Relaxed crystal structures

K3NbO2S2 (Fmm2), relaxed in HSEsol:
{"group": "Fmm2", "cell": {"a": 9.255, "b": 10.266, "c": 8.927}, "sites": [["K", "4a", 0, 0, 0], ["K", "8b", 0.25, 0.25, 0.2468], ["Nb", "4a", 0, 0, 0.3832], ["O", "8d", 0.1521, 0, 0.2613], ["S", "8c", 0, 0.1974, 0.5124]]}

K2S2 (P-62m), relaxed in HSEsol:
{"group": "P-62m", "cell": {"a": 8.434, "c": 5.76}, "sites": [["K", "3f", 0.3081, 0, 0], ["K", "3g", 0.6431, 0, 0.5], ["S", "2e", 0, 0, 0.3174], ["S", "4h", "1/3", "2/3", 0.1838]]}

KNbO2 (P63/mmc), relaxed in HSEsol:
{"group": "P6_3/mmc", "cell": {"a": 2.975, "c": 12.726}, "sites": [["K", "2a", 0, 0, 0], ["Nb", "2d", "1/3", "2/3", 0.75], ["O", "4f", "1/3", "2/3", 0.1508]]}

K2S3 (Cmc21), relaxed in HSEsol:
{"group": "Cmc2_1", "cell": {"a": 7.214, "b": 9.943, "c": 7.351}, "sites": [["K", "4a", 0, 0.8961, 0.925], ["K", "4a", 0, 0.4203, 0.1972], ["S", "4a", 0, 0.2035, 0.8794], ["S", "8b", 0.2289, 0.1602, 0.0397]]}

NbS4 (P-1), relaxed in HSEsol:
{"group": "P-1", "cell": {"a": 5.498, "b": 7.262, "c": 6.185, "alpha": 101.19, "beta": 90.4, "gamma": 111.78}, "sites": [["Nb", "2i", 0.0002, -0.0001, 0.2335], ["S", "2i", 0.3824, 0.1823, 0.0438], ["S", "2i", 0.0995, 0.3032, 0.0699], ["S", "2i", 0.1977, 0.2845, 0.5661], ["S", "2i", 0.7987, 0.1745, 0.538]]}

KNbS3 (Cmcm), relaxed in HSEsol:
{"group": "Cmcm", "cell": {"a": 6.954, "b": 11.906, "c": 6.415}, "sites": [["K", "4c", 0, 0.7038, 0.25], ["Nb", "4c", 0, 0.0546, 0.25], ["S", "4c", 0, 0.2393, 0.25], ["S", "8e", 0.2372, 0, 0]]}

K6S5 (P31m), relaxed in HSEsol:
{"group": "P31m", "cell": {"a": 8.305, "c": 5.651}, "sites": [["K", "3c", 0.2897, 0, 0.02], ["K", "3c", 0.6355, 0, 0.5048], ["S", "1a", 0, 0, 0.3957], ["S", "2b", "1/3", "2/3", 0.1952], ["S", "2b", "1/3", "2/3", 0.8223]]}

K4S5 (Cm), relaxed in HSEsol:
{"group": "Cm", "cell": {"a": 9.866, "b": 6.688, "c": 7.708, "beta": 90.39}, "sites": [["K", "2a", 0.896, 0, 0.92], ["K", "2a", 0.1163, 0, 0.432], ["K", "2a", 0.4114, 0, 0.2083], ["K", "2a", 0.5595, 0, 0.7135], ["S", "2a", 0.2043, 0, 0.898], ["S", "4b", 0.1562, 0.244, 0.0493], ["S", "4b", 0.8385, 0.1584, 0.5445]]}

NbS4 (C2/m), relaxed in HSEsol:
{"group": "I2/m", "cell": {"a": 5.468, "b": 6.198, "c": 14.139, "beta": 94.62}, "sites": [["Nb", "4g", 0, 0.2683, 0], ["S", "4i", 0.3059, 0, 0.0811], ["S", "4i", 0.9697, 0, 0.1322], ["S", "4i", 0.5815, 0, 0.6419], ["S", "4i", 0.2246, 0, 0.5861]]}

NbS4 (P-1), relaxed in HSEsol:
{"group": "P-1", "cell": {"a": 6.844, "b": 7.216, "c": 6.192, "alpha": 77.14, "beta": 62.57, "gamma": 67.03}, "sites": [["Nb", "2i", 0.0003, 0.0002, 0.2321], ["S", "2i", 0.0861, 0.2514, 0.8903], ["S", "2i", 0.7424, 0.2695, 0.0615], ["S", "2i", 0.8327, 0.2809, 0.5124], ["S", "2i", 0.6608, 0.0782, 0.6522]]}

NbS4 (C2/m), no spin, relaxed in HSEsol:
{"group": "I2/m", "cell": {"a": 10.078, "b": 6.192, "c": 8.067, "beta": 89.83}, "sites": [["Nb", "4g", 0, 0.2331, 0], ["S", "4i", 0.1574, 0, 0.1512], ["S", "4i", 0.9687, 0, 0.2466], ["S", "4i", 0.5254, 0, 0.7328], ["S", "4i", 0.3397, 0, 0.6354]]}

NbS4 (P-1), no spin, relaxed in HSEsol:
{"group": "P-1", "cell": {"a": 6.848, "b": 7.222, "c": 6.193, "alpha": 77.16, "beta": 62.5, "gamma": 67.04}, "sites": [["Nb", "2i", 0.0002, 0.0002, 0.2321], ["S", "2i", 0.0864, 0.251, 0.8902], ["S", "2i", 0.7426, 0.2693, 0.0618], ["S", "2i", 0.833, 0.2806, 0.5125], ["S", "2i", 0.6608, 1.0784, 0.6527]]}

NbS4 (C2/m), no spin, relaxed in HSEsol:
{"group": "C2/m", "cell": {"a": 12.871, "b": 6.192, "c": 8.055, "beta": 128.41}, "sites": [["Nb", "4g", 0, 0.2331, 0], ["S", "4i", 0.0314, 0, 0.7843], ["S", "4i", 0.1572, 0, 0.3084], ["S", "4i", 0.3397, 0, 0.9757], ["S", "4i", 0.4748, 0, 0.7417]]}

Nb2S9 (C2), relaxed in HSEsol:
{"group": "C2", "cell": {"a": 13.796, "b": 7.289, "c": 6.657, "beta": 114.01}, "sites": [["Nb", "4c", -0.0023, 0, 0.2873], ["S", "2a", 0, 0.2148, 0], ["S", "4c", 0.166, 0.0992, 0.0212], ["S", "4c", 0.1558, 0.9039, 0.2372], ["S", "4c", 0.0801, 0.2417, 0.5573], ["S", "4c", 0.0807, 0.7553, 0.5698]]}

NbS4 (C2/m), relaxed in HSEsol:
{"group": "C2/m", "cell": {"a": 12.435, "b": 6.178, "c": 7.094, "beta": 96.6}, "sites": [["Nb", "4g", 0, 0.2347, 0], ["S", "4i", 0.1605, 0, 0.0739], ["S", "4i", 0.0571, 0, 0.2778], ["S", "4i", 0.5936, 0, 0.2319], ["S", "4i", 0.4303, 0, 0.2326]]}

NbS4 (I4/mcm), relaxed in HSEsol:
{"group": "I4/mcm", "cell": {"a": 8.382, "c": 6.139}, "sites": [["Nb", "4b", 0, 0.5, 0.25], ["S", "16k", 0.0578, 0.2684, 0]]}
